Relaxed structures: amorphous Si50La26Zr16Ti8 oxide

A learned potential made each cell by melting and quenching, and DFT then relaxed it at 0 K.

A cell of the glass, with its volume free (La8O64Si17Ti3Zr6), relaxed in r2SCAN+rVV10:
98
Lattice="11.2029 0 0 0 11.2029 0 0 0 11.2029" pbc="T T T"
Si 0.065 0.265 0.197
O 10.423 3.745 0.391
Si 9.747 8.941 0.43
O 7.749 0.1 0.771
O 1.54 0.428 0.751
O 6.046 7.033 0.772
La 1.423 3.199 0.923
Si 0.713 6.894 0.987
O 10.393 7.561 1.015
O 3.573 9.791 1.005
Si 4.538 6.629 1.234
O 10.251 0.797 1.345
O 4.443 1.412 1.326
O 8.065 2.886 1.557
Si 9.388 3.844 1.643
O 1.631 8.095 1.569
O 8.711 5.33 1.71
O 9.313 9.638 1.846
Si 8.875 0.064 1.896
O 0.835 5.56 1.874
O 4.426 5.22 2.052
Si 2.933 8.871 2.139
O 4.124 7.739 2.425
La 6.679 4.444 2.776
Si 4.66 1.424 2.943
O 10.279 3.497 2.993
O 1.862 3.547 3.118
O 6.054 0.722 3.312
La 8.779 7.607 3.255
O 8.661 0.454 3.427
O 4.748 2.992 3.464
O 2.609 9.513 3.595
O 6.74 6.526 3.661
O 3.464 0.728 3.825
Ti 0.294 4.951 3.779
Zr 3.401 4.488 3.886
O 10.351 6.171 3.976
O 7.07 9.131 3.975
O 1.775 5.814 4.538
Zr 5.496 7.831 4.498
O 7.474 3.218 4.637
Si 3.368 10.529 4.653
Zr 7.022 10.955 4.756
O 4.192 6.253 4.863
La 9.641 2.216 4.975
O 4.856 9.913 4.957
O 9.444 8.456 5.294
O 11.097 4.11 5.634
O 8.67 0.368 5.911
O 3.244 3.99 5.868
Si 6.726 2.925 6.048
O 6.021 1.465 6.098
Ti 2.677 6.434 6.065
O 2.715 10.765 6.13
O 2.486 8.145 6.213
O 6.095 7.515 6.367
O 5.762 4.119 6.569
Si 9.787 7.811 6.696
O 9.971 6.222 6.818
O 8.046 3.033 7.02
Si 11.102 5.04 6.996
O 6.768 10.005 6.961
Si 4.244 4.253 7.099
O 1.324 5.794 7.307
Si 6.801 8.434 7.448
O 10.934 8.681 7.463
Zr 1.697 9.553 7.607
La 4.849 0.141 7.729
O 3.851 5.709 7.741
O 8.418 8.126 7.671
La 9.123 10.554 7.825
O 10.008 1.862 7.914
O 0.322 11.137 7.876
O 1.512 2.307 8.166
O 4.02 3.069 8.244
O 10.645 4.311 8.344
Si 8.523 2.413 8.445
Si 0.246 1.395 8.533
O 7.721 1.039 8.812
O 2.267 8.172 8.889
O 6.111 8.425 8.934
O 2.861 10.736 8.996
Si 2.643 2.963 9.14
Zr 2.523 6.354 9.425
O 8.309 3.35 9.714
O 2.139 4.327 9.814
O 7.443 6.106 9.759
O 5.182 0.425 9.945
La 9.638 5.349 10.022
O 11.16 1.295 10.131
O 2.892 2.078 10.443
Ti 6.899 7.57 10.393
O 0.803 6.5 10.616
O 8.526 8.499 10.693
Zr 3.452 0.124 10.932
O 10.752 9.984 10.876
La 6.744 1.764 11.018
O 3.623 6.602 11.108

A cell of the glass, with its volume free (La10O67Si18Ti3Zr5), relaxed in r2SCAN+rVV10:
103
Lattice="11.1781 0 0 0 11.1781 0 0 0 11.1781" pbc="T T T"
O 1.207 9.365 0.126
O 0.867 2.372 0.264
O 9.793 9.617 0.328
O 1.533 5.552 0.444
O 9.312 2.728 0.543
Ti 10.932 3.759 0.471
O 3.095 7.722 0.468
O 3.608 10.475 0.451
O 6.477 2.471 0.682
O 5.381 6.315 0.792
Si 2.654 9.317 0.918
La 10.512 0.558 1.023
O 8.768 6.23 1.176
Si 7.919 2.367 1.398
La 4.452 1.305 1.738
La 8.154 8.707 1.724
O 8.235 0.828 1.873
Zr 1.892 6.803 2.103
O 0.084 7.637 2.137
O 10.675 4.515 2.188
Si 5.35 6.679 2.405
O 5.613 8.333 2.365
O 2.422 8.904 2.468
O 8.017 3.438 2.644
Zr 8.575 5.313 2.897
O 3.857 6.339 2.94
O 2.052 0.879 2.993
O 6.688 6.09 3.09
O 9.984 9.839 3.057
O 10.591 1.454 3.244
O 4.291 3.139 3.196
Si 10.599 8.397 3.42
O 4.612 10.609 3.356
Si 5.67 9.43 3.627
Si 0.135 4.565 3.686
O 1.297 5.706 3.709
O 7.205 9.876 3.66
Si 0.899 1.673 3.789
O 9.326 7.405 3.817
O 1.095 3.286 4.007
O 6.297 1.62 4.058
La 8.421 0.741 4.359
Si 5.236 2.734 4.439
O 9.967 4.881 4.517
O 0.67 8.578 4.511
La 2.68 10.288 4.624
O 5.136 8.613 4.924
O 5.799 4.132 5.093
La 3.12 4.786 5.13
O 1.055 1.071 5.336
O 4.015 2.345 5.56
O 9.837 2.095 6.118
O 6.452 6.451 6.09
O 3.809 6.698 6.059
Si 0.688 8.278 6.138
Si 5.162 7.515 6.161
La 9.062 6.478 6.256
O 0.789 6.691 6.32
Si 6.371 4.798 6.49
O 10.323 8.58 6.52
Si 0.026 1.436 6.561
O 3.555 0.004 6.697
O 7.921 4.439 6.719
O 1.902 9.117 6.727
O 1.665 4.371 6.803
O 8.159 10.998 6.801
O 5.862 1.3 6.925
Si 4.258 1.448 6.921
O 10.966 11.116 7.264
Si 0.843 5.539 7.502
O 5.351 8.42 7.472
O 5.352 4.495 7.667
O 10.429 5.27 7.733
Zr 9.334 9.768 7.861
O 0.61 1.996 7.984
O 8.242 7.967 8.033
Ti 6.934 0.475 8.181
O 3.715 2.092 8.319
La 9.314 3.244 8.504
La 3.388 9.776 8.582
O 1.522 6.267 8.838
Si 0.246 0.422 8.861
O 5.539 10.618 8.919
O 7.336 2.002 9.018
Zr 6.647 8.744 9.111
O 11.058 9.845 9.2
O 7.981 10.296 9.266
O 1.782 0.356 9.462
O 1.872 3.884 9.574
O 7.721 4.879 9.608
O 10.204 1.019 9.716
Ti 2.447 2.18 9.754
La 5.69 3.585 9.76
O 4.848 8.106 9.941
Si 2.091 5.379 10.081
O 3.725 5.66 10.151
O 10.565 7.487 10.163
O 10.347 4.699 10.283
Zr 8.87 6.308 10.347
Si 10.952 8.96 10.6
O 7.524 7.859 10.707
O 3.74 2.361 10.925
Si 4.352 6.961 10.902

A cell of the glass, with its volume free (La10O67Si18Ti2Zr6), relaxed in r2SCAN+rVV10:
103
Lattice="11.2297 0 0 0 11.2297 0 0 0 11.2297" pbc="T T T"
O 1.47 4.789 -0.001
O 3.391 0.687 0.167
O 3.877 9.195 0.293
Ti 5.667 8.916 0.459
Si 9.86 9.647 0.52
O 5.96 7.162 0.709
O 8.828 8.389 0.724
O 8.053 5.567 0.75
La 9.368 3.538 0.853
Zr 5.713 5.092 1.003
O 6.957 3.294 1.077
O 1.663 2.559 1.304
O 3.76 5.262 1.62
O 2.031 7.131 1.557
O 4.753 2.66 2.001
O 1.641 10.842 1.962
O 10.288 10.015 2.096
Si 6.341 2.378 2.243
O 5.941 9.539 2.234
O 6.672 0.804 2.259
Zr 3.069 1.655 2.348
O 9.483 1.824 2.441
Si 2.615 5.915 2.57
La 8.461 6.914 2.679
O 10.011 4.996 2.795
La 3.307 8.938 2.801
Si 0.397 10.34 2.931
O 4.191 0.014 2.975
O 6.197 5.457 2.968
O 1.41 4.971 3.084
Si 5.801 10.936 3.054
O 6.826 2.974 3.701
Si 10.244 1.663 3.809
Si 11.221 4.545 3.794
O 3.132 6.782 3.839
O 1.075 9.143 3.775
O 0.033 0.32 3.996
O 3.028 2.579 4.144
O 11.213 2.935 4.068
Si 6.369 4.433 4.234
O 7.422 8.314 4.392
O 9.847 7.536 4.742
O 6.108 10.965 4.661
O 4.484 8.899 4.85
O 4.979 4.238 5.085
O 7.361 5.364 5.096
O 9.389 1.314 5.181
O 11.115 5.251 5.24
Si 3.599 3.376 5.42
La 1.07 7.349 5.405
Si 8.692 8.451 5.422
Si 5.114 10.151 5.671
La 5.808 7.135 5.818
O 9.237 9.886 5.95
O 2.61 4.515 6.043
O 3.878 10.964 6.299
Zr 11.067 11.054 6.436
O 3.869 2.305 6.64
La 9.151 5.451 6.635
O 1.566 0.827 6.709
Si 8.901 1.823 6.66
O 8.339 3.293 6.68
O 8.059 7.684 6.762
O 0.715 9.312 6.781
O 5.853 9.462 6.941
Si 3.115 0.924 7.093
O 2.974 6.939 7.07
O 7.808 0.892 7.444
Si 2.818 5.361 7.437
O 10.296 1.646 7.513
O 11.167 6.94 7.547
O 4.241 4.82 8.038
O 6.954 5.059 8.035
La 7.924 9.87 8.19
O 1.496 5.01 8.352
O 5.648 7.109 8.368
O 10.396 10.595 8.354
O 3.416 0.627 8.688
Si 5.541 5.537 8.694
La 6.918 2.774 8.81
Si 0.158 5.856 8.774
La 4.075 8.744 8.756
Zr 0.077 8.767 8.757
O 9.94 5.21 9.034
O 9.372 8.338 9.184
O 1.986 9.314 9.367
Zr 10.273 1.135 9.637
Si 3.714 1.561 10.048
O 5.237 1.971 9.987
O 2.665 2.807 10.036
O 3.444 6.776 10.029
O 0.566 6.926 9.955
O 6.321 9.246 10.042
O 8.693 2.313 10.073
La 8.007 6.835 10.125
O 0.889 0.571 10.209
O 5.744 5.004 10.209
O 11.159 2.861 10.556
O 9.33 10.912 10.865
Si 1.444 3.173 11.046
Ti 2.066 6.468 11.016
O 0.096 9.272 11.088
Zr 1.885 10.44 11.054

A cell of the glass, with its volume free (La8O64Si17Ti3Zr6), relaxed in r2SCAN+rVV10:
98
Lattice="10.9846 0 0 0 10.9846 0 0 0 10.9846" pbc="T T T"
O 8.586 5.109 0.024
O 0.462 0.03 0.059
O 3.235 1.001 0.125
O 8.39 1.611 0.094
Si 2.147 4.166 0.747
La 5.839 0.793 0.905
O 3.717 4.387 0.94
O 6.268 3.141 1.254
O 1.596 2.752 1.36
O 1.374 5.471 1.415
O 7.853 7.899 1.449
La 10.284 1.388 1.479
O 2.797 8.096 1.675
O 5.295 8.265 1.663
O 10.804 8.543 1.715
Ti 2.659 1.235 1.795
La 10.06 6.156 1.863
O 10.029 3.733 1.964
O 6.277 5.826 2.199
Si 6.53 7.404 2.346
O 4.018 10.521 2.282
Zr 4.993 4.26 2.474
Si 3.974 8.91 2.45
O 3.981 2.149 2.647
Ti 2.274 6.573 2.71
O 1.296 0.504 2.919
O 9.209 0.139 3.22
O 6.649 0.845 3.173
O 3.504 5.48 3.399
Si 9.963 3.46 3.559
O 0.846 7.038 3.609
O 8.612 2.596 3.788
Si 8.075 1.053 3.937
O 6.687 7.827 3.882
O 4.008 8.387 3.955
La 10.727 9.377 4.031
O 0.281 2.706 4.113
O 9.937 4.98 4.11
O 5.404 3.67 4.5
La 4.72 0.992 4.575
Ti 1.267 1.231 4.728
O 2.654 10.603 4.983
O 8.875 9.228 5.343
Zr 5.417 8.139 5.417
O 0.075 0.37 5.529
O 7.727 0.956 5.53
O 9.104 6.678 5.63
O 2.755 2.113 5.726
Si 10.164 5.476 5.661
O 5.92 10.101 5.733
Si 5.357 4.57 5.832
O 4.963 6.175 5.844
O 0.642 5.846 6.118
O 1.003 8.903 6.329
Si 2.478 9.744 6.348
Si 8.637 8.044 6.375
O 9.58 4.185 6.498
O 3.586 8.558 6.534
Si 6.885 0.099 6.619
O 4.079 4.097 6.781
O 6.647 4.568 6.786
O 7.087 7.753 6.863
O 5.678 1.165 7.138
Si 3.043 2.898 7.09
La 2.561 6.365 7.129
O 1.75 3.716 7.616
O 9.683 8.187 7.633
O 2.419 10.736 7.592
Si 0.248 8.634 7.801
O 7.703 10.577 7.864
Si 9.245 4.189 8.061
Zr 6.345 6.072 8.12
O 3.581 2.038 8.374
O 8.608 5.695 8.444
Si 4.999 1.201 8.646
O 4.615 6.935 8.603
O 1.174 7.566 8.571
O 8.437 2.96 8.675
O 0.162 9.974 8.739
O 10.609 4.327 8.935
Si 0.958 3.45 9.023
La 9.3 0.582 9.108
O 0.672 1.877 9.198
O 4.487 10.765 9.229
Zr 2.079 0.219 9.518
O 6.253 4.834 9.609
O 5.95 1.923 9.722
O 7.612 7.456 9.903
Si 8.84 6.321 9.964
O 1.856 4.169 10.141
La 4.404 8.587 10.132
O 2.276 9.353 10.317
Zr 7.308 3.442 10.544
O 10.165 7.053 10.498
O 9.149 9.587 10.673
Zr 0.255 8.945 10.856
O 6.527 9.695 10.851
Si 7.81 8.751 10.974

A cell of the glass, with its volume free (La10O67Si18Ti3Zr5), relaxed in r2SCAN+rVV10:
103
Lattice="11.2845 0 0 0 11.2845 0 0 0 11.2845" pbc="T T T"
La 11.117 6.554 0.03
O 10.165 9.033 0.378
Si 6.856 11.278 0.435
O 1.161 10.16 0.722
O 10.261 0.944 0.886
Si 2.793 10.202 0.875
O 3.117 0.522 1.189
Si 4.397 6.507 1.289
O 1.826 2.822 1.442
Si 0.403 3.627 1.404
O 5.598 7.579 1.518
O 4.951 5.073 1.851
O 0.499 5.174 1.882
Si 9.809 8.958 2.037
O 6.531 11.279 1.976
O 8.208 8.693 2.069
O 3.066 6.883 2.151
Si 2.35 1.523 2.27
O 10.589 7.557 2.3
O 3.18 9.483 2.291
O 10.673 2.855 2.435
Ti 10.366 1.049 2.69
O 10.316 10.292 2.808
O 1.041 0.82 2.975
Si 3.078 8.132 3.211
O 3.452 1.961 3.406
O 6.554 3.598 3.428
Si 5.444 4.766 3.368
O 8.577 1.088 3.526
La 6.015 1.402 3.611
La 6.58 8.305 3.771
La 0.143 6.24 3.961
O 1.685 8.056 3.994
O 6.173 5.999 4.164
O 4.163 4.442 4.335
O 4.281 7.922 4.264
O 1.546 3.845 4.516
La 0.897 10.229 4.688
O 10.115 4.296 4.91
Ti 3.036 3.015 5.037
O 8.757 6.889 4.965
O 3.159 10.63 5.024
O 10.445 1.224 5.093
O 5.886 10.518 5.13
Si 8.811 0.985 5.16
O 10.657 8.584 5.154
La 7.92 4.699 5.383
Zr 0.077 3.034 5.732
O 4.792 1.413 5.811
O 7.781 2.106 5.81
O 8.461 10.858 5.846
Si 4.441 11.041 5.827
O 1.889 1.775 6.031
Si 9.658 7.74 6.024
La 4.288 6.249 6.122
O 6.216 7.987 6.291
O 5.962 3.966 6.534
O 3.294 4.015 6.729
O 1.926 6.905 6.936
O 10.547 6.733 6.969
Zr 6.922 10.209 6.995
O 0.597 4.527 7.057
O 8.609 8.471 7.051
O 1.019 10.308 7.06
Ti 6.172 2.368 7.203
O 4.577 10.361 7.328
Si 0.66 6.095 7.517
Si 7.226 7.621 7.516
O 10.987 2.143 7.71
O 7.469 6.056 7.655
Zr 1.267 0.825 7.755
O 6.668 0.537 8.013
O 4.538 2.267 8.288
Si 3.431 3.466 8.263
O 4.249 7.14 8.458
La 2.516 8.917 8.47
O 9.541 4.391 8.62
O 6.853 8.708 8.675
O 2.035 2.868 8.829
O 7.069 3.074 8.783
O 2.427 0.023 9.085
Zr 0.028 3.717 9.051
O 0.665 5.804 9.138
O 4.06 4.645 9.174
La 4.617 0.244 9.573
Zr 7.977 5.159 9.552
Si 4.58 6.103 9.653
O 9.033 1.663 9.907
O 0.725 8.514 9.945
O 10.774 10.937 9.976
O 6.156 6.145 10.065
Si 7.626 2.465 10.186
O 8.911 6.58 10.578
Si 9.616 0.462 10.8
O 3.425 9.637 10.808
Si 0.145 9.697 10.852
O 6.577 1.453 10.964
O 7.896 3.782 11.049
O 5.955 10.209 10.954
O 11.235 3.795 11.112
O 3.81 6.425 11.056
La 7.19 8.195 11.121
O 8.351 10.815 11.226

A cell of the glass, with its volume free (La8O64Si17Ti3Zr6), relaxed in r2SCAN+rVV10:
98
Lattice="11.1397 0 0 0 11.1397 0 0 0 11.1397" pbc="T T T"
O 4.574 1.547 0.143
O 1.74 9.452 0.17
Si 1.462 11.069 0.188
Si 3.055 8.485 0.341
O 8.859 4.606 0.765
La 2.138 4.681 0.789
O 6.703 6.151 0.788
Si 8.318 6.114 0.851
O 0.241 3.018 1.072
Si 5.51 5.11 1.111
O 10.512 8.671 1.26
Zr 9.525 10.454 1.255
O 0.423 6.326 1.464
O 1.931 0.594 1.58
O 5.816 10.781 1.804
O 6.124 3.835 1.872
O 3.368 8.47 1.932
O 4.41 5.827 2.097
O 8.966 6.807 2.166
Si 10.531 7.312 2.191
O 10.012 0.824 2.536
La 4.203 1.346 2.508
O 6.062 8.222 2.497
O 8.193 9.69 2.589
O 7.976 2.352 2.746
O 2.507 3.098 2.673
Zr 0.836 2.027 2.846
Si 6.587 9.754 2.767
Ti 4.509 7.476 2.938
Si 6.845 3.39 3.267
Si 9.222 1.786 3.624
O 10.865 7.646 3.738
O 10.429 2.8 3.984
O 5.639 2.694 4.069
O 7.609 4.554 4.077
O 6.4 10.085 4.328
O 1.381 0.805 4.41
O 1.713 9.232 4.622
O 10.459 10.243 4.645
O 4.477 7.662 4.715
O 4.122 0.581 4.945
O 8.489 1.125 4.902
O 1.753 6.519 4.923
Si 0.869 7.867 4.872
La 8.719 8.842 5.075
Si 0.821 10.589 5.065
O 8.801 6.584 5.358
O 3.967 5.113 5.486
Si 7.945 5.267 5.52
Zr 5.194 10.455 5.923
La 4.405 2.755 6.084
O 6.436 5.614 6.079
Si 2.563 5.69 6.081
Ti 5.058 6.709 6.219
O 0.083 8.062 6.314
O 6.41 8.402 6.279
Si 7.948 0.78 6.386
O 6.316 0.961 6.519
O 8.546 4.225 6.628
O 1.701 4.523 6.735
O 0.86 10.53 6.757
O 8.425 10.46 6.862
O 3.756 9.589 7.043
O 3.25 6.749 7.14
O 8.609 1.806 7.464
Si 0.497 9.123 7.519
La 10.815 4.152 7.685
Si 6.563 8.394 7.901
O 5.549 3.625 7.971
O 3.497 1.872 8.238
O 5.39 7.244 8.172
O 0.666 2.053 8.421
Zr 7.52 3.362 8.403
O 7.969 7.86 8.423
O 1.651 8.422 8.438
O 10.091 6.321 8.475
Zr 3.673 8.407 8.524
O 5.986 9.757 8.503
O 10.524 9.339 8.663
La 9.865 0.419 8.954
Si 2.105 1.891 9.12
O 7.697 5.23 9.124
Si 8.619 6.533 9.079
O 9.436 2.98 9.579
O 6.603 2.066 9.695
Zr 4.672 2.907 9.776
O 2.126 0.481 9.96
O 2.516 3.136 10.119
O 0.251 4.895 10.249
La 0.248 7.477 10.267
O 4.186 9.111 10.488
La 6.037 11.013 10.551
O 8.872 6.967 10.683
O 2.605 7.067 10.822
O 8.387 10.81 10.843
Ti 10.226 3.777 11.034
O 4.664 4.59 10.982
O 11.002 0.085 11.128
